Relaxed structures: amorphous SiO2/HfO2 with an oxide layer of 50% Eu and 50% Gd

Each slab has the added oxide between SiO2 below and HfO2 above. Learned potentials melted, quenched and relaxed it. DFT then relaxed only its middle, for up to 12 steps.

A slab (Eu4Gd4Hf24O108Si24), relaxed in r2SCAN:
164
Lattice="10.5 0 0 0 10.5 0 0 0 29" pbc="T T F"
O 7.79 6.24 5.084
O 4.939 6.402 5.135
O 10.41 6.859 5.074
O 6.233 4.165 5.309
O 9.533 4.225 5.414
O 0.733 9.463 5.445
O 2.525 7.428 5.459
O 2.498 0.951 5.624
Si 6.339 5.727 5.639
O 10.414 1.648 5.73
O 7.831 2.153 5.706
Si 9.263 5.832 5.666
Si 0.988 7.881 5.794
O 5.089 1.95 5.868
Si 1.001 0.464 6.072
Si 9.294 2.764 6.14
Si 6.422 2.822 6.176
Si 3.802 6.824 6.251
Si 3.625 1.691 6.535
O 2.949 3.075 7.022
O 6.349 5.993 7.246
O 4.55 7.909 7.216
O 3.467 5.588 7.284
O 9.305 6.053 7.291
O 0.857 7.606 7.397
O 1.061 4.887 7.633
O 0.977 0.293 7.677
O 7.126 8.416 7.72
O 3.947 0.714 7.769
O 9.174 3.035 7.763
O 6.599 3.22 7.763
Si 2.572 4.368 7.896
Si 0.24 6.236 8.026
Si 5.906 7.375 7.951
O 9.079 9.995 8.409
O 6.504 0.295 8.514
Si 7.905 3.385 8.74
Si 7.565 9.588 8.739
Si 10.466 0.126 8.903
Si 4.979 0.607 8.976
O 2.777 4.055 9.45
O 0.277 6.488 9.605
O 5.767 7.206 9.572
O 8.251 4.663 9.659
O 7.809 2.127 9.821
O 4.388 9.876 9.822
O 4.931 1.952 9.855
O 7.407 9.149 10.282
O 0.234 0.41 10.373
Si 6.385 7.949 10.897
Si 2.498 3.932 11.078
Si 0.596 6.254 11.189
Si 8.476 4.633 11.312
O 2.008 5.491 11.424
Si 4.105 9.752 11.412
Si 7.838 1.951 11.456
Si 4.838 2.152 11.471
O 1.403 2.88 11.509
O 3.953 3.484 11.714
O 9.779 5.507 11.736
O 2.655 9.176 11.687
O 8.973 3.106 11.794
O 7.441 7.279 11.845
O 5.207 8.618 11.81
O 0.577 7.725 11.889
O 6.349 2.197 12.049
O 4.223 0.744 12.058
O 7.154 4.823 12.106
O 8.526 0.693 12.169
Eu 8.966 8.919 12.349
Gd 0.114 1.724 12.799
Si 1.528 8.801 12.787
O 0.488 10.004 13.031
Eu 7.369 5.99 13.965
Gd 3.879 6.297 13.997
O 2.182 8.117 14.048
O 8.872 7.781 14.072
O 2.513 4.747 14.267
O 5.985 7.639 14.48
O 5.498 4.976 14.555
O 10.462 2.583 14.968
O 8.069 3.755 15.298
Gd 5.881 3.223 15.729
O 3.87 2.182 15.778
Gd 1.994 3.404 15.758
O 3.857 9.752 15.884
O 3.807 7.126 15.991
Si 9.295 3.044 16.1
Eu 9.282 8.437 16.118
Hf 5.495 8.566 16.134
O 0.572 9.777 16.134
O 0.537 6.95 16.169
Hf 2.126 8.375 16.192
O 7.265 9.653 16.196
O 8.939 1.714 17.013
Hf 3.911 0.848 17.302
O 9.866 4.079 17.29
O 5.928 1.709 17.418
O 1.973 1.765 17.509
O 5.653 4.23 17.662
O 2.122 4.484 17.739
O 5.848 7.413 17.769
Hf 7.357 0.319 17.929
O 2.175 7.147 17.891
O 2.318 9.729 17.927
Hf 0.558 0.356 17.997
Eu 4.132 5.827 17.98
Hf 0.432 5.969 18.001
O 9.103 7.054 17.993
O 9.237 9.845 18.037
O 5.426 9.94 17.977
O 3.941 1.955 19.082
O 0.282 1.914 19.329
Hf 2.203 3.104 19.277
Hf 5.773 3.054 19.252
O 7.57 1.815 19.36
Hf 9.165 3.188 19.355
Hf 5.466 8.535 19.434
Hf 2.29 8.36 19.493
Hf 9.349 8.39 19.452
O 0.492 7.18 19.656
O 3.975 7.199 19.694
O 7.406 9.365 19.72
O 3.908 4.325 19.833
O 7.481 4.311 19.839
O 0.352 4.463 19.77
O 0.501 9.697 19.798
O 3.875 9.679 19.964
O 2.176 3.207 21.491
O 5.674 3.206 21.491
O 9.175 3.207 21.493
O 2.173 8.457 21.493
O 5.675 8.457 21.495
O 9.175 8.457 21.495
O 2.176 0.482 21.687
O 5.677 0.481 21.687
O 9.175 0.481 21.692
O 2.178 5.732 21.685
O 5.674 5.732 21.688
O 9.176 5.73 21.691
Hf 0.426 4.618 21.976
Hf 3.926 4.618 21.976
Hf 7.424 4.619 21.976
Hf 0.425 9.867 21.979
Hf 3.925 9.869 21.976
Hf 7.425 9.868 21.981
Hf 2.177 1.954 23.075
Hf 5.676 1.953 23.075
Hf 9.175 1.953 23.076
Hf 2.177 7.202 23.075
Hf 5.675 7.203 23.077
Hf 9.176 7.203 23.077
O 0.426 3.244 23.446
O 3.925 3.246 23.448
O 7.421 3.245 23.447
O 0.425 8.493 23.449
O 3.921 8.496 23.447
O 0.426 0.805 23.502
O 3.927 0.806 23.501
O 7.425 0.805 23.506
O 0.428 6.053 23.5
O 3.926 6.055 23.504
O 7.424 6.056 23.501
O 7.425 8.495 23.452

A slab (Eu4Gd4Hf24O108Si24), relaxed in r2SCAN:
164
Lattice="10.5 0 0 0 10.5 0 0 0 29" pbc="T T F"
O 7.074 5.351 5.214
O 8.519 3.264 5.285
O 4.987 6.878 5.374
O 9.658 9.838 5.406
O 0.181 1.954 5.554
O 0.359 4.674 5.566
O 2.232 6.563 5.644
O 10.15 7.222 5.577
O 5.812 2.971 5.652
O 3.707 4.437 5.689
O 7.643 7.976 5.655
Si 7.146 3.866 5.883
Si 6.57 6.749 5.865
Si 9.993 3.36 5.977
Si 3.713 6.039 6.037
Si 0.732 6.16 6.146
Si 9.18 8.419 6.082
Si 0.029 0.477 6.205
O 3.584 1.677 6.297
Si 4.358 3.107 6.386
O 1.559 10.446 6.414
Si 2.772 0.63 7.256
O 7.267 3.893 7.507
O 6.54 6.491 7.453
O 9.779 0.637 7.65
O 9.819 3.483 7.588
O 3.912 6.239 7.641
O 9.44 8.628 7.701
O 0.684 6.24 7.776
O 3.672 9.899 7.857
O 4.418 3.445 7.956
O 2.139 1.494 8.484
Si 8.556 4.02 8.462
Si 5.299 6.483 8.465
Si 9.726 9.904 8.726
O 8.817 5.601 8.785
Si 3.345 2.71 9.004
O 5.224 8.027 8.985
Si 10.277 6.192 9.12
Si 4.178 9.186 9.255
O 0.644 9.947 9.491
O 8.466 10.161 9.656
O 8.371 3.124 9.816
O 2.831 3.976 9.825
O 5.13 5.532 9.784
O 4.464 2.031 9.979
O 10.032 7.497 10.068
O 2.842 8.739 10.056
O 0.418 5.13 10.214
O 4.956 10.192 10.328
Si 1.727 9.766 10.638
Eu 7.275 1.063 10.671
Si 3.9 4.93 10.709
O 2.568 0.631 11.081
Si 4.149 0.909 11.104
O 2.8 6.065 11.192
Si 1.316 5.504 11.554
Si 9.6 7.176 11.647
O 8.58 5.948 11.786
Gd 9.066 3.932 11.904
O 4.354 4.187 12.03
O 1.066 9.354 12.034
O 8.859 0.673 12.321
O 7.081 2.818 12.297
O 0.523 6.705 12.336
O 9.013 8.459 12.348
O 6.677 9.82 12.395
O 4.902 1.353 12.466
O 1.232 4.211 12.498
Si 8.224 9.749 12.845
Si 5.97 2.355 13.349
Si 1.625 9.84 13.476
O 3.244 9.755 13.589
Eu 3.093 4.145 13.911
O 1.068 0.827 13.986
O 9.19 3.634 14.146
Eu 5.35 9.785 14.317
O 5.143 3.304 14.365
Gd 9.371 1.445 14.473
O 8.353 9.748 14.484
O 6.568 1.389 14.554
O 1.103 8.943 14.72
O 3.817 5.99 14.983
O 7.592 5.916 15.521
Hf 9.407 4.992 15.631
O 6.018 8.013 15.558
O 1.071 4.488 15.667
Gd 1.804 7.114 15.724
O 4.24 0.578 15.848
O 10.091 6.849 15.762
Gd 2.125 0.223 16.021
Hf 5.623 6.067 15.953
Eu 8.297 8.187 16.047
O 3.215 3.163 16.112
Hf 5.287 2.196 16.277
O 9.593 1.358 16.572
O 5.864 4.103 16.841
Si 2.105 4.079 16.887
O 2.303 8.752 17.127
O 6.645 0.926 17.302
O 2.444 5.615 17.444
O 9.196 4.531 17.48
O 9.033 9.466 17.839
O 5.513 6.253 17.959
O 1.942 0.624 18.122
Hf 8.49 1.046 18.148
O 1.739 3.35 18.281
O 4.794 2.326 18.437
O 5.447 9.208 18.472
Hf 5.687 4.133 18.843
O 7.431 2.756 18.937
Hf 2.173 9.213 19.05
Hf 5.576 0.541 19.16
O 9.944 2.236 19.191
O 0.675 7.692 19.223
Hf 8.999 4.059 19.322
Hf 2.107 6.027 19.387
Hf 5.591 7.554 19.424
O 7.606 7.694 19.41
Hf 1.335 1.822 19.459
O 3.4 7.64 19.49
Hf 9.313 8.579 19.564
O 7.455 0.018 19.832
O 3.887 4.972 19.828
O 0.321 5.024 19.892
O 7.25 5.035 19.863
O 0.388 10.247 19.893
O 3.702 10.449 19.908
O 2.06 1.269 21.47
O 5.565 1.266 21.469
O 9.063 1.269 21.473
O 2.059 6.52 21.471
O 5.564 6.517 21.467
O 9.066 6.517 21.467
O 2.063 3.991 21.666
O 5.563 3.989 21.66
O 9.064 3.989 21.668
O 2.062 9.242 21.669
O 5.564 9.238 21.663
O 9.062 9.241 21.663
Hf 7.314 5.104 21.949
Hf 0.314 5.106 21.955
Hf 3.813 5.105 21.951
Hf 0.311 10.356 21.955
Hf 3.814 10.354 21.952
Hf 7.313 10.356 21.954
Hf 2.063 2.518 23.055
Hf 5.563 2.518 23.052
Hf 9.062 2.518 23.059
Hf 2.062 7.768 23.056
Hf 5.564 7.767 23.052
Hf 9.062 7.767 23.053
O 0.313 1.223 23.43
O 3.812 1.222 23.424
O 7.313 1.223 23.429
O 0.311 6.473 23.43
O 3.815 6.471 23.425
O 7.314 6.473 23.422
O 0.313 3.666 23.483
O 3.814 3.664 23.478
O 7.309 3.666 23.48
O 0.31 8.916 23.481
O 3.814 8.913 23.479
O 7.312 8.915 23.48

A slab (Eu4Gd4Hf24O108Si24), relaxed in r2SCAN:
164
Lattice="10.5 0 0 0 10.5 0 0 0 29" pbc="T T F"
O 1.726 0.815 5.306
O 8.563 4.352 5.36
O 8.873 7.211 5.439
O 9.904 9.843 5.427
O 4.494 1.259 5.505
O 7.326 1.817 5.63
O 9.898 2.016 5.664
O 2.766 3.223 5.687
O 5.592 3.574 5.911
Si 0.227 0.651 5.968
Si 2.967 1.622 5.998
Si 8.563 2.838 6.045
Si 8.208 5.837 6.016
O 6.58 5.995 5.968
Si 5.797 2.002 6.173
O 1.761 5.754 6.192
Si 9.53 8.482 6.255
Si 2.728 4.519 6.641
Si 5.654 4.928 6.777
O 0.451 7.987 6.809
O 4.114 5.325 6.902
Si 1.43 6.865 7.343
O 8.553 8.902 7.468
O 0.432 0.506 7.584
O 2.876 1.287 7.592
O 8.64 5.703 7.586
O 5.712 1.647 7.744
O 8.455 3.114 7.659
O 2.737 7.598 7.973
O 4.402 9.69 8.022
O 2.188 3.916 8.056
O 6.353 4.644 8.223
Si 7.969 4.474 8.433
Si 1.719 0.686 8.567
O 0.811 6.047 8.595
Si 5.342 0.367 8.677
Si 3.353 8.784 8.842
O 6.681 10.021 8.886
Si 8.082 9.222 8.965
Si 1.728 4.922 9.305
O 2.152 9.805 9.274
O 1.187 1.649 9.752
O 9.242 10.043 9.77
O 7.784 7.91 9.876
O 8.509 4.38 9.978
O 4.842 0.895 10.095
O 2.954 5.642 10.053
O 3.997 8.102 10.157
O 0.711 4.264 10.361
Si 3.688 6.753 11.011
Si 9.769 4.157 11.074
Si 0.768 1.578 11.286
Si 9.277 9.9 11.389
O 10.003 2.59 11.668
O 4.973 6.07 11.704
Eu 7.831 6.797 11.724
O 0.242 0.108 11.824
Gd 5.938 0.732 11.896
O 8.132 0.352 12.008
O 9.417 8.462 12.078
O 2.096 1.683 12.183
O 9.395 5.18 12.241
O 2.755 7.167 12.345
O 2.822 4.181 12.589
O 4.572 2.262 12.945
O 5.027 9.64 13.02
Si 2.99 2.687 13.068
O 7.032 2.553 13.336
Hf 3.736 5.672 13.543
Eu 1.368 9.125 13.595
O 7.704 7.479 13.897
Eu 9 1.625 13.984
Si 5.649 2.853 14.132
O 5.114 7.106 14.105
Si 4.758 8.69 14.258
O 5.138 4.36 14.451
O 2.642 2.442 14.632
O 10.318 7.987 14.597
O 8.256 10.024 14.601
O 0.732 0.584 14.668
Si 8.752 8.469 14.672
O 0.084 3.092 14.919
O 2.292 5.677 14.923
O 3.267 8.888 14.947
Gd 0.056 5.371 15.16
O 5.549 1.715 15.281
Si 1.238 1.991 15.356
O 5.814 8.94 15.512
O 8.027 5.377 15.689
Hf 6.613 6.777 15.662
Hf 6.657 0.249 16.015
O 8.219 1.561 16.158
O 8.299 8.068 16.206
O 4.681 6.746 16.629
O 1.603 2.066 16.935
Eu 3.064 5.201 17.091
Hf 3.695 8.515 17.147
O 0.615 5.13 17.223
O 4.939 0.065 17.334
O 2.295 7.24 17.655
O 2.381 10.014 17.706
O 6.919 6.835 17.759
O 7.428 10.163 17.83
O 6.743 3.102 17.921
O 3.841 3.212 17.88
Gd 8.216 4.912 17.87
Hf 3.397 1.302 17.965
Hf 8.38 1.678 18.218
Hf 8.476 8.237 18.233
O 10.357 8.733 18.322
O 9.318 3.325 18.691
O 10.074 0.893 18.783
O 9.359 6.543 18.893
O 4.735 8.506 18.928
Gd 0.872 3.193 18.97
O 4.474 5.257 19.098
Hf 0.867 6.789 19.098
Hf 0.999 10.114 19.226
Hf 5.425 3.427 19.307
Hf 5.912 10.252 19.304
Hf 5.69 6.72 19.37
O 4.73 1.411 19.501
O 2.116 1.369 19.635
O 1.79 5.092 19.685
O 7.27 1.271 19.822
O 6.927 5.012 19.784
O 7.2 8.5 19.802
O 1.86 8.39 19.888
O 0.708 3.209 21.398
O 5.958 3.209 21.404
O 0.706 6.71 21.399
O 5.955 6.711 21.404
O 0.705 10.208 21.399
O 5.954 10.21 21.405
O 3.236 3.21 21.598
O 8.485 3.21 21.601
O 3.234 6.709 21.598
O 8.483 6.712 21.602
O 3.233 10.21 21.599
O 8.482 10.21 21.602
Hf 2.122 1.46 21.882
Hf 7.372 1.461 21.89
Hf 2.123 4.958 21.883
Hf 7.373 4.96 21.888
Hf 2.121 8.459 21.883
Hf 7.37 8.461 21.891
Hf 4.708 3.208 22.988
Hf 9.96 3.209 22.986
Hf 4.706 6.708 22.988
Hf 9.959 6.71 22.985
Hf 4.705 10.209 22.989
Hf 9.959 10.209 22.986
O 0.754 1.46 23.354
O 3.561 1.46 23.411
O 6.002 1.459 23.361
O 8.813 1.461 23.414
O 0.754 4.957 23.353
O 3.562 4.959 23.412
O 6.003 4.959 23.358
O 8.815 4.962 23.413
O 0.754 8.46 23.356
O 3.561 8.459 23.41
O 6.002 8.459 23.363
O 8.814 8.462 23.415

A slab (Eu4Gd4Hf24O108Si24), relaxed in r2SCAN:
164
Lattice="10.5 0 0 0 10.5 0 0 0 29" pbc="T T F"
O 9.453 1.031 5.178
O 2.692 1.472 5.191
O 0.976 9.902 5.17
O 3.265 4.152 5.413
O 4.354 6.725 5.437
O 9.105 8.671 5.377
O 3.424 9.337 5.364
O 8.498 3.562 5.56
Si 9.963 10.041 5.69
O 0.69 3.065 5.809
O 5.934 4.643 5.848
Si 2.359 10.477 5.785
Si 2.338 2.895 5.941
O 8.193 6.123 5.904
Si 9.647 2.476 5.973
Si 4.397 5.188 6.051
Si 4.208 8.184 6.184
Si 7.524 4.675 6.288
Si 8.807 7.499 6.51
O 5.645 8.907 6.462
O 9.979 10.101 7.312
O 2.252 0.192 7.418
O 10.143 7.243 7.373
O 9.347 2.107 7.536
O 2.799 2.696 7.498
O 3.351 7.867 7.537
O 3.961 5.355 7.62
O 7.769 8.031 7.617
Si 6.704 9.219 7.647
O 7.481 0.161 7.664
O 7.533 4.379 7.875
Si 9.003 0.622 8.094
Si 2.952 1.328 8.362
Si 3.072 6.487 8.372
O 1.5 6.109 8.505
O 4.458 0.77 8.626
Si 0.23 7.003 8.829
O 5.969 9.136 9.073
Si 7.221 4.3 9.475
O 9.191 0.285 9.655
O 2.086 1.67 9.727
O 9.736 6.117 9.713
O 0.749 8.265 9.703
O 3.636 6.756 9.848
Si 5.085 10.283 9.771
O 6.266 3.065 9.913
O 6.621 5.695 10.071
O 8.625 3.869 10.168
O 0.791 4.022 10.303
O 3.906 9.443 10.479
Si 9.874 4.769 10.603
O 5.956 0.626 10.825
Si 1.23 2.547 10.8
Si 3.85 7.892 10.967
Si 9.79 0.372 11.147
Si 5.871 2.219 11.246
O 10.322 1.893 11.281
Si 1.004 8.49 11.298
O 4.286 2.538 11.473
O 0.738 10.089 11.491
Si 6.458 6.358 11.578
O 5.23 7.47 11.687
O 2.455 7.965 11.831
O 7.852 7.159 11.889
O 9.721 5.225 12.149
O 10.4 7.745 12.154
O 1.899 2.625 12.285
O 8.847 0.01 12.36
Si 9.244 6.726 12.613
O 6.61 2.359 12.66
O 6.226 5.252 12.681
Si 3.434 2.43 12.84
O 3.419 1.04 13.633
O 3.753 3.676 13.837
Eu 7.392 0.554 13.894
Eu 0.715 0.952 13.952
O 9.148 6.825 14.191
Gd 5.953 4.134 14.463
O 9.249 1.387 14.856
O 6.87 2.278 15.339
O 1.383 9.936 15.347
O 7.385 9.233 15.448
O 1.607 2.364 15.479
O 1.807 5.636 15.624
Hf 2.857 3.939 15.704
Hf 8.159 7.464 15.749
O 7.012 5.802 15.767
Gd 3.347 0.625 15.858
O 4.518 5.366 15.924
Gd 3.359 7.29 15.852
O 4.412 9.191 15.859
O 4.347 2.753 16.433
Hf 8.462 2.221 16.488
O 9.703 7.547 17.027
O 9.796 3.669 17.246
Gd 0.529 9.423 17.389
O 9.787 0.876 17.486
Eu 0.591 5.786 17.516
O 7.193 3.809 17.619
Hf 5.97 5.732 17.552
O 1.97 7.683 17.577
Eu 5.847 9.318 17.581
O 7.26 0.978 17.694
O 2.004 3.881 17.7
O 7.209 7.453 17.7
O 1.978 0.715 17.788
O 4.639 0.652 17.785
O 4.544 7.153 17.903
Hf 0.658 2.297 18.059
Hf 5.594 2.418 18.103
O 4.822 4.402 18.539
O 9.537 9.29 19.149
O 9.52 5.802 19.221
Hf 3.269 0.459 19.343
Hf 8.463 0.537 19.307
Hf 8.382 4.072 19.305
Hf 8.45 7.58 19.282
Hf 3.069 7.735 19.285
Hf 3.115 3.968 19.388
O 4.335 9.269 19.415
O 9.573 2.371 19.477
O 4.244 2.253 19.613
O 2.128 5.825 19.651
O 7 5.767 19.66
O 1.815 9.329 19.725
O 7.125 9.384 19.72
O 1.732 2.382 19.789
O 7.002 2.391 19.799
O 2.959 0.589 21.394
O 8.21 0.588 21.395
O 2.959 4.083 21.392
O 8.208 4.085 21.396
O 2.957 7.588 21.389
O 8.206 7.586 21.394
O 0.431 0.592 21.59
O 5.681 0.584 21.583
O 0.429 4.087 21.587
O 5.68 4.081 21.588
O 0.429 7.588 21.59
O 5.679 7.582 21.586
Hf 1.548 2.339 21.878
Hf 6.798 2.333 21.876
Hf 1.543 5.837 21.873
Hf 6.794 5.833 21.877
Hf 1.545 9.339 21.876
Hf 6.796 9.334 21.876
Hf 4.213 0.583 22.977
Hf 9.462 0.588 22.981
Hf 4.21 4.08 22.977
Hf 9.461 4.085 22.98
Hf 4.208 7.582 22.974
Hf 9.458 7.586 22.979
O 2.914 5.838 23.345
O 2.915 9.334 23.349
O 0.11 2.339 23.406
O 2.918 2.337 23.353
O 5.36 2.329 23.402
O 8.167 2.337 23.353
O 0.106 5.835 23.402
O 5.355 5.831 23.401
O 8.163 5.839 23.352
O 0.106 9.338 23.401
O 5.357 9.333 23.398
O 8.164 9.337 23.352

A slab (Eu4Gd4Hf24O108Si24), relaxed in r2SCAN:
164
Lattice="10.5 0 0 0 10.5 0 0 0 29" pbc="T T F"
O 9.097 1.572 5.189
O 8.231 4.339 5.278
O 7.171 6.848 5.279
O 8.261 9.441 5.335
O 0.413 10.182 5.579
Si 9.341 0.075 5.84
O 5.529 4.785 5.95
O 3.192 10.084 5.93
Si 8.939 3.014 5.981
Si 7.1 5.345 5.96
Si 7.196 8.347 5.967
O 5.653 8.899 5.985
O 5.599 0.946 6.164
O 2.897 3.779 6.402
O 10.487 3.394 6.492
Si 4.717 10.113 6.55
Si 1.708 10.411 6.562
O 1.726 1.472 7.001
O 7.702 2.66 7.005
Si 4.393 4.19 7.008
Si 1.526 3.075 7.066
Si 6.295 1.896 7.302
O 9.164 0.213 7.458
O 7.541 5.536 7.519
O 7.702 8.119 7.497
O 5.116 2.912 7.704
O 1.435 9.415 7.819
O 4.138 5.215 8.241
O 4.487 10.1 8.159
O 6.744 0.899 8.493
Si 7.386 6.855 8.463
O 1.603 3.578 8.599
Si 8.28 0.438 8.778
O 3.218 7.567 8.813
O 5.848 6.997 8.962
Si 2.079 8.689 9.091
Si 4.351 6.463 9.209
O 9.072 1.584 9.555
O 8.357 9.626 9.721
O 8.189 7.007 9.84
O 0.761 8.198 9.789
Si 4.432 10.109 9.794
Si 1.119 4.204 10.052
O 0.603 5.738 10.05
O 2.831 9.78 10.097
O 4.673 1.039 10.504
O 5.22 8.926 10.57
O 10.419 3.361 10.672
O 4.204 5.931 10.723
Si 8.42 8.386 10.731
Si 9.902 1.862 10.915
Si 0.534 7.101 10.978
O 2.366 4.095 11.088
O 0.609 0.885 11.282
O 4.845 3.472 11.597
O 9.679 7.859 11.574
Si 3.753 4.697 11.677
Si 4.811 1.875 11.908
O 7.361 8.749 11.914
O 1.718 7.271 12.032
O 8.793 1.824 12.088
Si 5.756 8.449 12.075
Gd 2.05 10.307 12.355
O 6.212 1.43 12.633
O 9.904 5.475 12.742
O 5.829 6.939 12.701
O 3.632 1.489 12.955
O 4.806 9.229 13.122
Si 7.64 2.063 13.154
O 3.537 5.104 13.236
Gd 7.95 5.873 13.238
O 7.414 3.629 13.524
Eu 1.209 5.872 13.775
O 0.45 9.606 13.76
O 8.032 1.281 14.543
Gd 4.497 7.081 14.607
O 8.576 7.781 14.644
O 2.31 7.723 14.741
O 2.583 10.338 14.829
Eu 4.744 0.147 14.941
Si 1.513 9.123 14.946
Eu 3.865 3.647 15.194
Gd 9.089 9.855 15.199
O 1.919 4.538 15.45
O 7.95 5.52 15.537
O 5.449 2.103 15.835
O 5.141 5.274 15.769
O 10.416 6.152 15.783
Eu 7.506 3.331 15.851
Si 8.912 6.777 15.907
O 5.26 8.706 15.886
O 0.44 9.038 16.137
Hf 1.227 5.363 17.138
O 8.767 7.671 17.264
O 9.064 3.062 17.391
O 3.145 6.128 17.425
O 9.315 0.149 17.532
O 4.128 0.206 17.542
O 3.978 3.498 17.605
O 6.651 0.169 17.656
O 1.26 3.44 17.799
O 6.513 3.686 17.833
O 1.308 0.19 17.918
O 6.167 7.071 17.919
Hf 5.433 9.012 17.893
Hf 5.293 1.86 18.034
Hf 5.145 5.297 17.977
O 0.983 7.192 18.032
Hf 0.031 1.834 18.188
Hf 0.092 8.96 18.173
O 9.021 5.426 18.931
O 3.813 8.677 19.03
Hf 2.787 0.081 19.23
Hf 7.967 0.129 19.244
Hf 8.051 3.705 19.225
Hf 7.869 7.045 19.183
Hf 2.715 3.574 19.309
Hf 2.599 6.997 19.285
O 3.897 1.816 19.503
O 9.087 8.848 19.49
O 6.62 1.823 19.649
O 9.173 1.847 19.622
O 1.449 5.264 19.645
O 3.974 5.311 19.595
O 6.588 8.971 19.65
O 6.643 5.335 19.725
O 1.396 1.877 19.764
O 1.426 8.917 19.763
O 2.541 0.101 21.354
O 7.793 0.108 21.361
O 2.543 3.605 21.355
O 7.793 3.599 21.36
O 2.543 7.103 21.359
O 7.792 7.103 21.36
O 0.014 0.102 21.549
O 5.265 0.104 21.55
O 0.015 3.604 21.552
O 5.265 3.602 21.553
O 0.014 7.103 21.553
O 5.266 7.102 21.554
Hf 1.13 1.853 21.836
Hf 6.383 1.853 21.846
Hf 1.131 5.354 21.841
Hf 6.38 5.352 21.843
Hf 1.13 8.853 21.84
Hf 6.38 8.854 21.841
Hf 3.793 0.101 22.939
Hf 9.046 0.102 22.944
Hf 3.793 3.601 22.942
Hf 9.046 3.602 22.945
Hf 3.794 7.101 22.943
Hf 9.045 7.102 22.944
O 2.499 1.854 23.309
O 7.75 1.856 23.323
O 2.499 5.353 23.316
O 7.75 5.354 23.316
O 2.5 8.857 23.314
O 7.75 8.856 23.314
O 4.941 1.85 23.368
O 10.194 1.852 23.365
O 4.941 5.351 23.368
O 10.192 5.353 23.367
O 4.941 8.852 23.365
O 10.192 8.853 23.367

A slab (Eu4Gd4Hf24O108Si24), relaxed in r2SCAN:
164
Lattice="10.5 0 0 0 10.5 0 0 0 29" pbc="T T F"
O 8.393 4.509 5.047
O 8.244 7.063 5.037
O 7.973 9.884 5.121
O 0.347 5.81 5.258
O 7.394 2.097 5.389
O 5.726 4.216 5.522
O 3.001 4.612 5.551
Si 9.213 5.822 5.573
O 9.852 1.128 5.725
Si 7.237 3.66 5.825
Si 8.248 0.815 5.897
Si 8.273 8.459 5.878
O 0.649 3.451 5.968
Si 1.443 4.853 6.061
O 4.195 2.248 6.158
Si 4.308 3.884 6.245
O 9.821 8.393 6.315
Si 0.405 1.994 6.605
O 1.873 1.411 6.856
O 1.326 9.439 7.125
Si 3.43 1.327 7.245
O 9.158 5.789 7.2
O 7.431 8.527 7.293
O 3.8 10.243 7.35
O 7.485 3.846 7.438
O 7.784 0.582 7.451
O 1.698 5.361 7.592
Si 0.031 8.687 7.718
O 4.382 4.26 7.849
O 3.086 7.684 7.912
O 10.147 2.132 8.001
Si 2.68 9.255 7.973
Si 8.338 4.94 8.296
Si 7.905 9.722 8.332
Si 1.965 6.646 8.531
O 0.535 7.417 8.588
O 3.798 1.893 8.717
O 9.495 9.501 8.662
O 1.782 3.415 9.095
Si 3.478 3.474 9.088
Si 0.177 3.126 9.241
O 9.544 4.304 9.206
O 7.332 5.768 9.251
O 2.315 9.73 9.467
O 7.031 9.775 9.698
O 2.679 6.097 9.864
O 4.039 3.624 10.565
O 8.519 1.022 10.72
O 0.019 2.587 10.788
Si 7.217 6.344 10.761
O 8.671 7.107 10.998
Si 2.662 9.626 11.018
O 6.014 7.322 11.148
Si 7.413 10.447 11.132
Si 2.366 6.481 11.403
O 4.135 10.112 11.396
O 2.515 8.106 11.524
Si 9.363 1.976 11.723
O 0.912 5.933 11.688
O 1.716 0.202 11.795
Gd 4.518 1.915 11.835
O 7.137 5.106 11.803
O 6.284 0.559 12.081
O 10.405 8.943 12.14
Si 9.034 8.108 12.205
O 7.852 9.255 12.207
O 8.351 2.985 12.453
O 3.436 5.967 12.545
Gd 5.378 8.705 12.624
Si 0.524 10.281 12.819
O 9.925 0.973 12.872
Si 7.198 4.026 12.968
O 5.81 3.272 13.295
Eu 0.03 5.52 13.546
O 9.031 7.299 13.595
O 3.647 1.606 13.834
Si 3.282 6.512 14.099
O 3.734 8.098 14.127
O 10.409 3.419 14.317
O 1.117 10.132 14.305
O 7.782 4.699 14.351
O 1.79 6.219 14.642
O 6.376 8.652 14.898
Eu 4.359 3.499 15.139
O 4.395 5.821 15.081
Hf 2.491 0.749 15.187
Eu 7.139 0.176 15.524
Hf 9.108 3.757 15.594
Gd 8.295 7.497 15.703
O 2.408 2.629 15.906
O 9.79 5.69 15.889
O 7.798 2.287 16.074
O 8.905 9.554 16.11
Eu 4.602 8.143 16.235
O 3.802 10.198 16.237
O 5.235 1.771 16.477
O 1.407 0.605 17.08
O 10.209 3.559 17.32
O 5.124 4.136 17.268
Hf 0.473 5.865 17.551
O 6.891 7.36 17.56
O 1.653 7.509 17.62
Gd 0.184 9.336 17.635
Hf 1.442 2.497 17.716
Hf 6.61 2.667 17.675
O 6.388 10.379 17.669
O 2.026 4.54 17.845
O 9.515 7.362 17.763
O 4.139 6.73 18.031
Hf 4.304 0.677 18.054
O 7.633 4.431 18.125
Hf 5.912 5.729 18.107
O 3.194 2.341 18.735
O 8.206 1.869 18.765
O 3.925 9.385 18.783
Hf 9.306 3.541 19.182
O 5.679 1.705 19.316
Hf 3.367 4.419 19.336
Hf 8.193 7.631 19.284
Hf 2.822 7.818 19.309
O 9.064 9.521 19.255
Hf 7.351 0.132 19.387
O 10.24 5.349 19.41
O 0.413 2.298 19.543
O 1.198 9.008 19.685
O 5.14 5.259 19.773
O 2.263 5.935 20.132
O 6.713 8.814 20.11
O 7.409 6.322 20.607
O 9.62 7.453 20.882
O 9.172 3.37 21.139
O 4.022 3.806 21.2
O 6.653 0.425 21.309
O 9.36 0.529 21.338
O 6.551 3.872 21.319
O 4.09 7.276 21.324
Hf 10.448 9.336 21.274
O 4.04 0.427 21.36
O 1.268 3.899 21.543
Hf 0.599 5.895 21.526
Hf 5.53 2.153 21.696
Hf 5.636 5.686 21.726
Hf 0.198 2.097 21.803
O 1.34 0.24 21.867
Hf 5.437 9.365 22.039
O 1.362 7.844 22.073
Hf 8.211 7.108 22.397
O 6.236 7.634 22.528
Hf 8.122 3.799 22.721
O 9.515 5.532 22.733
Hf 2.816 3.902 22.845
O 8.95 9.007 22.836
Hf 7.99 0.486 22.874
Hf 2.916 0.622 23.007
Hf 3.056 7.248 22.983
O 4.163 2.223 23.236
O 6.884 2.238 23.204
O 4.241 5.514 23.245
O 7.085 5.473 23.223
O 1.787 5.657 23.287
O 1.685 2.232 23.408
O 9.359 2.156 23.355
O 3.617 9.203 23.431
O 6.374 10.043 23.614
